Relaxed crystal structures

Cu2HgGeTeSe3 (Cm), relaxed in r2SCAN+rVV10:
{"group": "Cm", "cell": {"a": 8.312, "b": 8.287, "c": 6.944, "beta": 126.05}, "sites": [["Cu", "4b", 0, 0.2361, 0], ["Hg", "2a", 0.4897, 0, 0.4825], ["Ge", "2a", 0.9754, 0, 0.4803], ["Te", "2a", 0.3617, 0, 0.772], ["Se", "2a", 0.8885, 0, 0.7555], ["Se", "4b", 0.3537, 0.2706, 0.2139]]}

Cu2CdSiTeSe3 (Cm), relaxed in r2SCAN+rVV10:
{"group": "Cm", "cell": {"a": 8.256, "b": 8.207, "c": 6.837, "beta": 126.09}, "sites": [["Cu", "4b", 0, 0.2374, 0], ["Cd", "2a", 0.4944, 0, 0.4769], ["Si", "2a", 0.9763, 0, 0.4797], ["Te", "2a", 0.353, 0, 0.7603], ["Se", "2a", 0.8914, 0, 0.7458], ["Se", "4b", 0.3571, 0.2775, 0.2228]]}

Cu2CdGeSe4 (I-42m), relaxed in r2SCAN+rVV10:
{"group": "I-42m", "cell": {"a": 5.75, "c": 11.018}, "sites": [["Cu", "4d", 0, 0.5, 0.25], ["Cd", "2a", 0, 0, 0], ["Ge", "2b", 0, 0, 0.5], ["Se", "8i", 0.269, 0.269, 0.1357]]}
